Relaxed structures from a DFT study of these cases:
- a 2-atom Co cluster on TiN(111), with a full layer of F in the places of the next N
- a single Co adatom on TiN(111), with a full layer of F in the places of the next N
- a 3-atom Co cluster on TiN(111), with a full layer of F in the places of the next N
- a 4-atom Co cluster on TiN(111), with a full layer of F in the places of the next N
- a 5-atom Co cluster on TiN(111), with a full layer of F in the places of the next N
- a 6-atom Co cluster on TiN(111), with a full layer of F in the places of the next N

They can include metastable forms and reference structures, such as a clean host or a free molecule. Learned potentials proposed many of the starting structures, and made any amorphous part.

A slab (CoF12N36O12Ti48, net moment 3.3 μB), relaxed in r2SCAN+rVV10 with the first 48 atoms held:
109
Lattice="10.3475 0 0 -5.1737 8.9612 0 0 0 27.9" pbc="T T F"
O 1.725 0 2
O 6.898 0 2
O -0.862 1.494 2
O 4.311 1.494 2
O 1.725 2.987 2
O 6.898 2.987 2
O -0.862 4.481 2
O 4.311 4.481 2
O -3.449 5.974 2
O 1.725 5.974 2
O -0.862 7.468 2
O 4.311 7.468 2
Ti 3.449 0 2.95
Ti 8.623 0 2.95
Ti 0.862 1.494 2.95
Ti 6.036 1.494 2.95
Ti -1.725 2.987 2.95
Ti 3.449 2.987 2.95
Ti 0.862 4.481 2.95
Ti 6.036 4.481 2.95
Ti -1.725 5.974 2.95
Ti 3.449 5.974 2.95
Ti -4.312 7.468 2.95
Ti 0.862 7.468 2.95
N 0 0 4.17
N 5.174 0 4.17
N 2.587 1.494 4.17
N 7.761 1.494 4.17
N 0 2.987 4.17
N 5.174 2.987 4.17
N -2.587 4.481 4.17
N 2.587 4.481 4.17
N 0 5.974 4.17
N 5.174 5.974 4.17
N -2.587 7.468 4.17
N 2.587 7.468 4.17
Ti 1.725 0 5.389
Ti 6.898 0 5.389
Ti -0.862 1.494 5.389
Ti 4.311 1.494 5.389
Ti 1.725 2.987 5.389
Ti 6.898 2.987 5.389
Ti -0.862 4.481 5.389
Ti 4.311 4.481 5.389
Ti -3.449 5.974 5.389
Ti 1.725 5.974 5.389
Ti -0.862 7.468 5.389
Ti 4.311 7.468 5.389
N 3.45 0.002 6.621
N 8.623 0.002 6.622
N 0.864 1.495 6.626
N 6.039 1.496 6.623
N -1.724 2.989 6.621
N 3.45 2.99 6.623
N 0.865 4.483 6.624
N 6.039 4.483 6.625
N -1.724 5.978 6.622
N 3.45 5.976 6.622
N -4.31 7.469 6.624
N 0.863 7.471 6.625
Ti -0.001 0 7.872
Ti 5.171 0.005 7.871
Ti 2.59 1.497 7.87
Ti 7.765 1.496 7.87
Ti 0.001 2.989 7.871
Ti 5.172 2.989 7.871
Ti -2.58 4.483 7.872
Ti 2.59 4.483 7.871
Ti 0 5.975 7.87
Ti 5.171 5.974 7.872
Ti -2.585 7.471 7.871
Ti 2.589 7.468 7.873
N 1.73 0 9.085
N 6.901 0.002 9.089
N 4.313 1.491 9.072
N 9.481 1.496 9.078
N 1.729 2.992 9.1
N 6.904 2.987 9.088
N -0.867 4.481 9.071
N 4.309 4.485 9.083
N -3.447 5.977 9.089
N 1.73 5.974 9.09
N -0.865 7.471 9.082
N 4.31 7.468 9.075
Ti 3.461 0.001 10.17
Ti 0.849 1.482 10.156
Ti 6.028 1.495 10.17
Ti -1.72 2.992 10.171
Ti 3.48 2.976 10.154
Ti 0.834 4.497 10.155
Ti 6.032 4.482 10.17
Ti -1.716 5.972 10.17
Ti 3.466 5.992 10.17
Ti 0.856 7.469 10.17
Ti 6.026 7.47 10.17
Ti 3.459 8.96 10.17
F 0.007 0.008 11.436
F 5.179 0.002 11.432
F 7.762 1.497 11.414
F 5.177 2.99 11.437
F -2.588 4.485 11.422
F 0.004 5.977 11.438
F 5.181 5.977 11.433
F -2.587 7.472 11.413
F 2.586 7.474 11.422
F 2.572 1.52 11.466
F 0.032 2.989 11.474
F 2.572 4.458 11.453
Co 1.754 2.983 13.194

A slab (CoF12N36O12Ti48, net moment 3.3 μB), relaxed in r2SCAN+rVV10 with the first 48 atoms held:
109
Lattice="10.3475 0 0 -5.1737 8.9612 0 0 0 27.9" pbc="T T F"
O 1.725 0 2
O 6.898 0 2
O -0.862 1.494 2
O 4.311 1.494 2
O 1.725 2.987 2
O 6.898 2.987 2
O -0.862 4.481 2
O 4.311 4.481 2
O -3.449 5.974 2
O 1.725 5.974 2
O -0.862 7.468 2
O 4.311 7.468 2
Ti 3.449 0 2.95
Ti 8.623 0 2.95
Ti 0.862 1.494 2.95
Ti 6.036 1.494 2.95
Ti -1.725 2.987 2.95
Ti 3.449 2.987 2.95
Ti 0.862 4.481 2.95
Ti 6.036 4.481 2.95
Ti -1.725 5.974 2.95
Ti 3.449 5.974 2.95
Ti -4.312 7.468 2.95
Ti 0.862 7.468 2.95
N 0 0 4.17
N 5.174 0 4.17
N 2.587 1.494 4.17
N 7.761 1.494 4.17
N 0 2.987 4.17
N 5.174 2.987 4.17
N -2.587 4.481 4.17
N 2.587 4.481 4.17
N 0 5.974 4.17
N 5.174 5.974 4.17
N -2.587 7.468 4.17
N 2.587 7.468 4.17
Ti 1.725 0 5.389
Ti 6.898 0 5.389
Ti -0.862 1.494 5.389
Ti 4.311 1.494 5.389
Ti 1.725 2.987 5.389
Ti 6.898 2.987 5.389
Ti -0.862 4.481 5.389
Ti 4.311 4.481 5.389
Ti -3.449 5.974 5.389
Ti 1.725 5.974 5.389
Ti -0.862 7.468 5.389
Ti 4.311 7.468 5.389
N 3.45 0.002 6.623
N 8.624 0.002 6.623
N 0.864 1.496 6.624
N 6.037 1.495 6.625
N -1.724 2.99 6.623
N 3.45 2.989 6.623
N 0.864 4.483 6.625
N 6.038 4.482 6.623
N -1.724 5.976 6.623
N 3.45 5.977 6.623
N -4.31 7.47 6.624
N 0.865 7.47 6.624
Ti -0.001 0.002 7.872
Ti 5.173 0.001 7.872
Ti 2.589 1.495 7.87
Ti 7.764 1.495 7.87
Ti -0.001 2.987 7.872
Ti 5.173 2.99 7.872
Ti -2.585 4.483 7.871
Ti 2.59 4.482 7.872
Ti -0.001 5.976 7.87
Ti 5.173 5.974 7.869
Ti -2.584 7.469 7.872
Ti 2.589 7.47 7.871
N 1.727 0.004 9.085
N 6.9 0 9.087
N -0.863 1.497 9.078
N 4.31 1.493 9.084
N 1.726 2.988 9.088
N 6.901 2.988 9.085
N -0.863 4.48 9.083
N 4.308 4.481 9.074
N -3.447 5.974 9.089
N 1.73 5.976 9.088
N -0.861 7.471 9.075
N 4.308 7.47 9.083
Ti 8.629 0.007 10.17
Ti 0.855 1.495 10.17
Ti 6.034 1.495 10.17
Ti -1.718 2.982 10.17
Ti 3.456 2.991 10.17
Ti 0.86 4.484 10.17
Ti 6.023 4.477 10.156
Ti -1.71 5.983 10.16
Ti 3.457 5.971 10.17
Ti -4.315 7.475 10.161
Ti 0.855 7.468 10.17
Ti -1.719 8.959 10.17
F 5.176 0.004 11.427
F 2.588 1.496 11.414
F 7.759 1.5 11.423
F 0.002 2.993 11.428
F 5.18 2.994 11.43
F 2.589 4.485 11.421
F -0.001 5.976 11.431
F 2.59 7.47 11.414
F -5.168 8.959 11.428
F -2.596 4.502 11.467
F 5.198 5.978 11.482
F -2.596 7.456 11.451
Co 6.773 5.707 13.291

A slab (CoF12N36O12Ti48, net moment 1 μB), relaxed in r2SCAN+rVV10 with the first 48 atoms held:
109
Lattice="10.3475 0 0 -5.1737 8.9612 0 0 0 27.9" pbc="T T F"
O 1.725 0 2
O 6.898 0 2
O -0.862 1.494 2
O 4.311 1.494 2
O 1.725 2.987 2
O 6.898 2.987 2
O -0.862 4.481 2
O 4.311 4.481 2
O -3.449 5.974 2
O 1.725 5.974 2
O -0.862 7.468 2
O 4.311 7.468 2
Ti 3.449 0 2.95
Ti 8.623 0 2.95
Ti 0.862 1.494 2.95
Ti 6.036 1.494 2.95
Ti -1.725 2.987 2.95
Ti 3.449 2.987 2.95
Ti 0.862 4.481 2.95
Ti 6.036 4.481 2.95
Ti -1.725 5.974 2.95
Ti 3.449 5.974 2.95
Ti -4.312 7.468 2.95
Ti 0.862 7.468 2.95
N 0 0 4.17
N 5.174 0 4.17
N 2.587 1.494 4.17
N 7.761 1.494 4.17
N 0 2.987 4.17
N 5.174 2.987 4.17
N -2.587 4.481 4.17
N 2.587 4.481 4.17
N 0 5.974 4.17
N 5.174 5.974 4.17
N -2.587 7.468 4.17
N 2.587 7.468 4.17
Ti 1.725 0 5.389
Ti 6.898 0 5.389
Ti -0.862 1.494 5.389
Ti 4.311 1.494 5.389
Ti 1.725 2.987 5.389
Ti 6.898 2.987 5.389
Ti -0.862 4.481 5.389
Ti 4.311 4.481 5.389
Ti -3.449 5.974 5.389
Ti 1.725 5.974 5.389
Ti -0.862 7.468 5.389
Ti 4.311 7.468 5.389
N 3.44 0.004 6.624
N 8.623 0.001 6.62
N 0.864 1.498 6.625
N 6.031 1.495 6.633
N -1.721 2.991 6.625
N 3.447 2.982 6.628
N 0.866 4.488 6.629
N 6.044 4.475 6.624
N -1.728 5.97 6.628
N 3.457 5.975 6.615
N -4.308 7.464 6.633
N 0.859 7.476 6.615
Ti 2.576 7.449 7.842
Ti 0.023 0.006 7.857
Ti 5.155 0 7.871
Ti 2.574 1.488 7.875
Ti 7.755 1.517 7.855
Ti 0.014 3.012 7.855
Ti 5.165 2.993 7.881
Ti 2.609 4.488 7.861
Ti 7.763 4.466 7.875
Ti -0.005 5.997 7.861
Ti 5.182 5.958 7.871
Ti -2.578 7.463 7.881
N -0.861 1.496 8.999
N 4.326 4.477 9.038
N -0.873 7.479 9.038
N 1.73 0.028 9.105
N 4.342 1.501 9.121
N 1.698 2.949 9.12
N 6.92 3.006 9.105
N -0.882 4.439 9.12
N -3.459 6.004 9.12
N 1.729 5.983 9.062
N 4.314 7.445 9.079
N 1.704 8.952 9.078
Ti 3.441 8.947 10.118
Ti 6.116 1.53 10.24
Ti 3.449 3.035 10.16
Ti 0.878 4.507 10.156
Ti 6.008 4.487 10.171
Ti 3.46 5.915 10.157
Ti -1.683 5.998 10.159
Ti 0.807 7.448 10.156
Ti -4.319 7.555 10.24
Ti -1.705 8.94 10.171
Ti 0.734 1.433 10.286
Ti 8.635 2.846 10.285
F 2.54 7.386 11.344
F 5.198 0.009 11.425
F 2.612 1.524 11.36
F 5.13 3.008 11.429
F -2.574 4.517 11.36
F 2.588 4.489 11.44
F 0.006 5.98 11.439
F 5.17 5.999 11.425
F -2.547 7.44 11.429
F 0.108 3.174 11.491
Co 9.153 0.916 11.935
F 7.515 1.909 11.895
F -4.689 8.956 11.896

A slab (CoF12N36O12Ti48, net moment 1.7 μB), relaxed in r2SCAN+rVV10 with the first 48 atoms held:
109
Lattice="10.3475 0 0 -5.1737 8.9612 0 0 0 27.9" pbc="T T F"
O 1.725 0 2
O 6.898 0 2
O -0.862 1.494 2
O 4.311 1.494 2
O 1.725 2.987 2
O 6.898 2.987 2
O -0.862 4.481 2
O 4.311 4.481 2
O -3.449 5.974 2
O 1.725 5.974 2
O -0.862 7.468 2
O 4.311 7.468 2
Ti 3.449 0 2.95
Ti 8.623 0 2.95
Ti 0.862 1.494 2.95
Ti 6.036 1.494 2.95
Ti -1.725 2.987 2.95
Ti 3.449 2.987 2.95
Ti 0.862 4.481 2.95
Ti 6.036 4.481 2.95
Ti -1.725 5.974 2.95
Ti 3.449 5.974 2.95
Ti -4.312 7.468 2.95
Ti 0.862 7.468 2.95
N 0 0 4.17
N 5.174 0 4.17
N 2.587 1.494 4.17
N 7.761 1.494 4.17
N 0 2.987 4.17
N 5.174 2.987 4.17
N -2.587 4.481 4.17
N 2.587 4.481 4.17
N 0 5.974 4.17
N 5.174 5.974 4.17
N -2.587 7.468 4.17
N 2.587 7.468 4.17
Ti 1.725 0 5.389
Ti 6.898 0 5.389
Ti -0.862 1.494 5.389
Ti 4.311 1.494 5.389
Ti 1.725 2.987 5.389
Ti 6.898 2.987 5.389
Ti -0.862 4.481 5.389
Ti 4.311 4.481 5.389
Ti -3.449 5.974 5.389
Ti 1.725 5.974 5.389
Ti -0.862 7.468 5.389
Ti 4.311 7.468 5.389
N 3.455 -0.001 6.622
N 8.62 0.004 6.627
N 0.852 1.494 6.618
N 6.034 1.494 6.632
N 3.455 2.988 6.623
N 8.62 2.984 6.627
N 0.865 4.478 6.613
N 6.041 4.462 6.623
N -1.726 5.971 6.619
N 3.448 5.978 6.619
N -4.309 7.47 6.613
N 0.867 7.486 6.622
Ti 2.575 1.493 7.823
Ti 0.01 5.982 7.815
Ti 5.183 5.966 7.815
Ti 5.177 0.015 7.903
Ti 7.745 1.494 7.865
Ti 0.008 2.995 7.869
Ti 5.176 2.972 7.903
Ti -2.582 4.481 7.88
Ti 2.585 4.486 7.87
Ti -2.589 7.464 7.87
Ti 2.592 7.467 7.88
Ti -5.165 8.953 7.869
N 1.735 5.974 9.048
N 6.886 0.019 9.142
N -0.862 1.494 9.085
N 4.347 1.494 9.124
N 1.71 2.993 9.053
N 6.886 2.968 9.141
N -0.864 4.471 9.072
N 4.312 4.472 9.062
N -3.439 5.974 9.05
N -0.862 7.477 9.062
N 4.31 7.476 9.072
N -3.463 8.956 9.051
Ti 3.403 0.027 10.147
Ti 3.405 2.962 10.146
Ti 0.852 4.515 10.143
Ti -1.695 5.977 10.143
Ti 3.476 5.971 10.143
Ti 6.027 7.438 10.142
Ti 8.598 0.065 10.248
Ti 0.9 1.492 10.166
Ti 8.597 2.923 10.248
Ti 6.03 4.526 10.159
Ti 0.855 7.419 10.159
Ti 6.13 1.494 10.442
F 2.588 1.494 11.446
F 0.102 3.05 11.397
F 5.036 3.182 11.361
F 2.578 4.494 11.374
F -2.577 4.559 11.397
F -0.007 5.955 11.425
F 5.168 5.994 11.421
F 2.596 7.391 11.397
F -2.596 7.454 11.373
F -0.137 8.767 11.359
F -5.072 8.899 11.4
Co 7.972 1.494 12.028
F 6.224 1.494 12.571

A slab (CoF12N36O12Ti48), relaxed in RPBE with the first 48 atoms held:
109
Lattice="10.3475 0 0 -5.1737 8.9612 0 0 0 27.9" pbc="T T F"
O 1.725 0 2
O 6.898 0 2
O -0.862 1.494 2
O 4.311 1.494 2
O 1.725 2.987 2
O 6.898 2.987 2
O -0.862 4.481 2
O 4.311 4.481 2
O -3.449 5.974 2
O 1.725 5.974 2
O -0.862 7.468 2
O 4.311 7.468 2
Ti 3.449 0 2.95
Ti 8.623 0 2.95
Ti 0.862 1.494 2.95
Ti 6.036 1.494 2.95
Ti -1.725 2.987 2.95
Ti 3.449 2.987 2.95
Ti 0.862 4.481 2.95
Ti 6.036 4.481 2.95
Ti -1.725 5.974 2.95
Ti 3.449 5.974 2.95
Ti -4.312 7.468 2.95
Ti 0.862 7.468 2.95
N 0 0 4.17
N 5.174 0 4.17
N 2.587 1.494 4.17
N 7.761 1.494 4.17
N 0 2.987 4.17
N 5.174 2.987 4.17
N -2.587 4.481 4.17
N 2.587 4.481 4.17
N 0 5.974 4.17
N 5.174 5.974 4.17
N -2.587 7.468 4.17
N 2.587 7.468 4.17
Ti 1.725 0 5.389
Ti 6.898 0 5.389
Ti -0.862 1.494 5.389
Ti 4.311 1.494 5.389
Ti 1.725 2.987 5.389
Ti 6.898 2.987 5.389
Ti -0.862 4.481 5.389
Ti 4.311 4.481 5.389
Ti -3.449 5.974 5.389
Ti 1.725 5.974 5.389
Ti -0.862 7.468 5.389
Ti 4.311 7.468 5.389
N 3.44 0.004 6.657
N 8.624 0.002 6.654
N 0.865 1.498 6.661
N 6.03 1.495 6.665
N -1.722 2.991 6.66
N 3.448 2.982 6.663
N 0.867 4.488 6.662
N 6.044 4.475 6.657
N -1.728 5.971 6.663
N 3.456 5.975 6.651
N -4.308 7.463 6.665
N 0.86 7.474 6.651
Ti 0.021 0.005 7.907
Ti 2.575 1.49 7.931
Ti 7.755 1.514 7.907
Ti 0.012 3.008 7.908
Ti 5.169 2.993 7.929
Ti 2.605 4.488 7.91
Ti 7.764 4.468 7.931
Ti -0.003 5.994 7.91
Ti 5.182 5.957 7.921
Ti -2.579 7.466 7.929
Ti 2.579 7.453 7.898
Ti -0.019 8.96 7.921
N -0.862 1.495 9.098
N 4.324 4.479 9.116
N 1.728 5.98 9.14
N -0.87 7.478 9.116
N 1.724 0.028 9.182
N 4.34 1.5 9.196
N 1.699 2.953 9.199
N 6.923 3.001 9.182
N -0.879 4.442 9.199
N -3.458 6.002 9.196
N 4.319 7.447 9.154
N 1.703 8.957 9.153
Ti 3.441 8.946 10.216
Ti 6.1 1.528 10.329
Ti 3.453 3.033 10.258
Ti 0.874 4.501 10.257
Ti 6.011 4.483 10.268
Ti 3.457 5.924 10.254
Ti -1.687 6 10.258
Ti 0.815 7.449 10.254
Ti -4.314 7.54 10.329
Ti -1.71 8.941 10.268
Ti 0.747 1.439 10.381
Ti 8.633 2.86 10.381
F 2.629 1.528 11.518
F -2.579 4.534 11.518
F 2.54 7.386 11.504
F 5.197 0.008 11.573
F 5.125 3.014 11.581
F 2.601 4.494 11.585
F 0.004 5.993 11.585
F 5.169 5.999 11.573
F -2.539 7.44 11.581
F 0.118 3.192 11.653
Co 9.148 0.91 12.071
F 7.518 1.905 12.062
F -4.696 8.957 12.063

A slab (Co2F12N36O12Ti48, net moment 4.6 μB), relaxed in r2SCAN+rVV10 with the first 48 atoms held:
110
Lattice="10.3475 0 0 -5.1737 8.9612 0 0 0 27.9" pbc="T T F"
O 1.725 0 2
O 6.898 0 2
O -0.862 1.494 2
O 4.311 1.494 2
O 1.725 2.987 2
O 6.898 2.987 2
O -0.862 4.481 2
O 4.311 4.481 2
O -3.449 5.974 2
O 1.725 5.974 2
O -0.862 7.468 2
O 4.311 7.468 2
Ti 3.449 0 2.95
Ti 8.623 0 2.95
Ti 0.862 1.494 2.95
Ti 6.036 1.494 2.95
Ti -1.725 2.987 2.95
Ti 3.449 2.987 2.95
Ti 0.862 4.481 2.95
Ti 6.036 4.481 2.95
Ti -1.725 5.974 2.95
Ti 3.449 5.974 2.95
Ti -4.312 7.468 2.95
Ti 0.862 7.468 2.95
N 0 0 4.17
N 5.174 0 4.17
N 2.587 1.494 4.17
N 7.761 1.494 4.17
N 0 2.987 4.17
N 5.174 2.987 4.17
N -2.587 4.481 4.17
N 2.587 4.481 4.17
N 0 5.974 4.17
N 5.174 5.974 4.17
N -2.587 7.468 4.17
N 2.587 7.468 4.17
Ti 1.725 0 5.389
Ti 6.898 0 5.389
Ti -0.862 1.494 5.389
Ti 4.311 1.494 5.389
Ti 1.725 2.987 5.389
Ti 6.898 2.987 5.389
Ti -0.862 4.481 5.389
Ti 4.311 4.481 5.389
Ti -3.449 5.974 5.389
Ti 1.725 5.974 5.389
Ti -0.862 7.468 5.389
Ti 4.311 7.468 5.389
N 3.454 0 6.625
N 8.625 0.003 6.635
N 0.86 1.498 6.623
N 6.037 1.492 6.62
N -1.718 2.989 6.625
N 3.451 2.991 6.634
N 0.861 4.481 6.621
N 6.036 4.486 6.623
N -1.723 5.976 6.636
N 3.454 5.976 6.625
N 0.861 7.473 6.624
N 6.034 7.466 6.622
Ti 5.178 0.007 7.868
Ti 2.58 1.484 7.863
Ti 7.755 1.504 7.87
Ti 0.008 2.993 7.87
Ti 5.19 2.986 7.867
Ti 2.577 4.493 7.872
Ti 7.755 4.471 7.871
Ti 0.012 5.975 7.873
Ti 5.176 5.977 7.871
Ti -2.598 7.476 7.871
Ti 2.579 7.461 7.871
Ti -5.159 8.958 7.873
N 6.903 2.993 9.019
N 1.723 5.973 9.027
N -3.459 8.959 9.019
N 6.884 0.003 9.101
N -0.843 1.503 9.116
N 4.322 1.485 9.104
N 1.708 2.991 9.094
N -0.853 4.472 9.104
N 4.319 4.493 9.11
N 6.882 5.969 9.103
N -0.855 7.481 9.114
N 4.322 7.459 9.104
Ti 3.433 2.992 10.144
Ti 3.374 0.002 10.16
Ti 0.911 1.447 10.187
Ti 6.086 1.55 10.158
Ti 8.56 2.994 10.181
Ti 6.08 4.432 10.185
Ti 0.893 4.531 10.179
Ti -1.734 5.967 10.174
Ti 3.385 5.989 10.181
Ti 0.912 7.413 10.181
Ti -4.276 7.515 10.179
Ti 3.442 8.954 10.174
F 10.333 0.008 11.448
F 5.145 0.058 11.41
F 0.009 2.986 11.365
F -0.018 5.985 11.448
F 5.175 5.969 11.364
F 7.77 1.481 11.456
F 5.102 2.913 11.537
F -2.575 4.498 11.474
F 2.613 4.453 11.454
F -2.566 7.463 11.456
F 2.598 7.49 11.475
F 2.71 1.522 11.566
Co 4.323 1.51 13.088
Co 4.638 1.011 15.132

A slab (Co2F12N36O12Ti48, net moment 4.5 μB), relaxed in r2SCAN+rVV10 with the first 48 atoms held:
110
Lattice="10.3475 0 0 -5.1737 8.9612 0 0 0 27.9" pbc="T T F"
O 1.725 0 2
O 6.898 0 2
O -0.862 1.494 2
O 4.311 1.494 2
O 1.725 2.987 2
O 6.898 2.987 2
O -0.862 4.481 2
O 4.311 4.481 2
O -3.449 5.974 2
O 1.725 5.974 2
O -0.862 7.468 2
O 4.311 7.468 2
Ti 3.449 0 2.95
Ti 8.623 0 2.95
Ti 0.862 1.494 2.95
Ti 6.036 1.494 2.95
Ti -1.725 2.987 2.95
Ti 3.449 2.987 2.95
Ti 0.862 4.481 2.95
Ti 6.036 4.481 2.95
Ti -1.725 5.974 2.95
Ti 3.449 5.974 2.95
Ti -4.312 7.468 2.95
Ti 0.862 7.468 2.95
N 0 0 4.17
N 5.174 0 4.17
N 2.587 1.494 4.17
N 7.761 1.494 4.17
N 0 2.987 4.17
N 5.174 2.987 4.17
N -2.587 4.481 4.17
N 2.587 4.481 4.17
N 0 5.974 4.17
N 5.174 5.974 4.17
N -2.587 7.468 4.17
N 2.587 7.468 4.17
Ti 1.725 0 5.389
Ti 6.898 0 5.389
Ti -0.862 1.494 5.389
Ti 4.311 1.494 5.389
Ti 1.725 2.987 5.389
Ti 6.898 2.987 5.389
Ti -0.862 4.481 5.389
Ti 4.311 4.481 5.389
Ti -3.449 5.974 5.389
Ti 1.725 5.974 5.389
Ti -0.862 7.468 5.389
Ti 4.311 7.468 5.389
N 3.452 0.001 6.623
N 8.623 0.002 6.633
N 0.86 1.497 6.622
N 6.035 1.493 6.623
N -1.722 2.989 6.624
N 3.451 2.989 6.633
N 0.862 4.48 6.622
N 6.035 4.484 6.625
N -1.724 5.975 6.633
N 3.455 5.975 6.624
N 0.862 7.472 6.622
N 6.034 7.465 6.623
Ti 0.011 -0.001 7.87
Ti 5.174 0.004 7.868
Ti 2.581 1.484 7.869
Ti 7.753 1.505 7.875
Ti 0.002 2.992 7.867
Ti 5.188 2.987 7.874
Ti 2.583 4.492 7.871
Ti 7.754 4.47 7.872
Ti 0.013 5.974 7.871
Ti 5.178 5.974 7.874
Ti -2.595 7.476 7.871
Ti 2.582 7.459 7.87
N 1.724 0.001 9.031
N 6.898 2.987 9.037
N 1.725 5.975 9.032
N 6.886 0.005 9.098
N -0.858 1.507 9.103
N 4.318 1.484 9.101
N 1.705 2.988 9.091
N -0.854 4.472 9.101
N 4.324 4.488 9.114
N 6.887 5.969 9.109
N -0.852 7.484 9.097
N 4.321 7.455 9.099
Ti 3.393 0.004 10.175
Ti 0.892 1.445 10.175
Ti 6.066 1.532 10.174
Ti 3.423 2.981 10.155
Ti 8.575 2.986 10.173
Ti 6.066 4.44 10.186
Ti 0.891 4.527 10.174
Ti -1.713 5.99 10.156
Ti 3.391 5.98 10.177
Ti 0.9 7.424 10.176
Ti -4.283 7.518 10.174
Ti 3.449 8.955 10.169
F 5.173 0.004 11.375
F 10.332 0.003 11.448
F -0.002 2.991 11.375
F 5.175 5.984 11.372
F 2.596 1.514 11.464
F 7.781 1.474 11.452
F 5.071 2.932 11.529
F -2.482 4.542 11.548
F 2.602 4.458 11.458
F -0.017 5.981 11.453
F -2.571 7.446 11.459
F 2.598 7.484 11.457
Co 5.426 3.294 13.619
Co 7.28 4.37 13.572

A slab (Co2F12N36O12Ti48, net moment 4.5 μB), relaxed in r2SCAN+rVV10 with the first 48 atoms held:
110
Lattice="10.3475 0 0 -5.1737 8.9612 0 0 0 27.9" pbc="T T F"
O 1.725 0 2
O 6.898 0 2
O -0.862 1.494 2
O 4.311 1.494 2
O 1.725 2.987 2
O 6.898 2.987 2
O -0.862 4.481 2
O 4.311 4.481 2
O -3.449 5.974 2
O 1.725 5.974 2
O -0.862 7.468 2
O 4.311 7.468 2
Ti 3.449 0 2.95
Ti 8.623 0 2.95
Ti 0.862 1.494 2.95
Ti 6.036 1.494 2.95
Ti -1.725 2.987 2.95
Ti 3.449 2.987 2.95
Ti 0.862 4.481 2.95
Ti 6.036 4.481 2.95
Ti -1.725 5.974 2.95
Ti 3.449 5.974 2.95
Ti -4.312 7.468 2.95
Ti 0.862 7.468 2.95
N 0 0 4.17
N 5.174 0 4.17
N 2.587 1.494 4.17
N 7.761 1.494 4.17
N 0 2.987 4.17
N 5.174 2.987 4.17
N -2.587 4.481 4.17
N 2.587 4.481 4.17
N 0 5.974 4.17
N 5.174 5.974 4.17
N -2.587 7.468 4.17
N 2.587 7.468 4.17
Ti 1.725 0 5.389
Ti 6.898 0 5.389
Ti -0.862 1.494 5.389
Ti 4.311 1.494 5.389
Ti 1.725 2.987 5.389
Ti 6.898 2.987 5.389
Ti -0.862 4.481 5.389
Ti 4.311 4.481 5.389
Ti -3.449 5.974 5.389
Ti 1.725 5.974 5.389
Ti -0.862 7.468 5.389
Ti 4.311 7.468 5.389
N 3.45 0.002 6.633
N 8.627 0.001 6.626
N 0.861 1.491 6.623
N 6.036 1.497 6.624
N -1.724 2.988 6.634
N 3.453 2.988 6.622
N 0.861 4.483 6.624
N 6.035 4.48 6.621
N -1.72 5.974 6.622
N 3.449 5.977 6.634
N -4.314 7.474 6.625
N 0.863 7.466 6.622
Ti -0.001 0.007 7.875
Ti 2.58 1.503 7.87
Ti 7.759 1.483 7.873
Ti 0.009 2.981 7.876
Ti 5.175 2.993 7.868
Ti 2.582 4.472 7.869
Ti 7.753 4.488 7.869
Ti 0.001 5.978 7.867
Ti 5.184 5.975 7.87
Ti -2.59 7.459 7.869
Ti 2.582 7.48 7.876
Ti 0.013 8.958 7.87
N 6.895 0 9.03
N 1.726 2.993 9.021
N -3.443 5.964 9.015
N 1.711 0.001 9.107
N -0.853 1.481 9.119
N 4.314 1.506 9.1
N 6.883 2.991 9.102
N -0.856 4.493 9.104
N 4.319 4.469 9.097
N 1.713 5.979 9.101
N -0.855 7.456 9.097
N 4.316 7.488 9.12
Ti 8.547 0.006 10.182
Ti 6.052 1.449 10.166
Ti 0.907 1.561 10.17
Ti -1.726 2.995 10.165
Ti 3.387 2.997 10.178
Ti 0.9 4.435 10.177
Ti 6.06 4.535 10.175
Ti -1.784 5.985 10.177
Ti 3.45 5.963 10.168
Ti -4.261 7.394 10.164
Ti 0.884 7.517 10.177
Ti -1.723 8.953 10.168
F 5.173 2.989 11.371
F -0.002 5.976 11.365
F -5.099 8.926 11.443
F 5.154 0.012 11.46
F 2.597 1.476 11.457
F 7.689 1.577 11.546
F -0.016 2.996 11.452
F -2.576 4.464 11.455
F 2.599 4.501 11.462
F 5.158 5.989 11.465
F 2.597 7.44 11.45
F -2.583 7.488 11.47
Co 9.928 0.089 13.495
Co 8.146 1.269 13.643
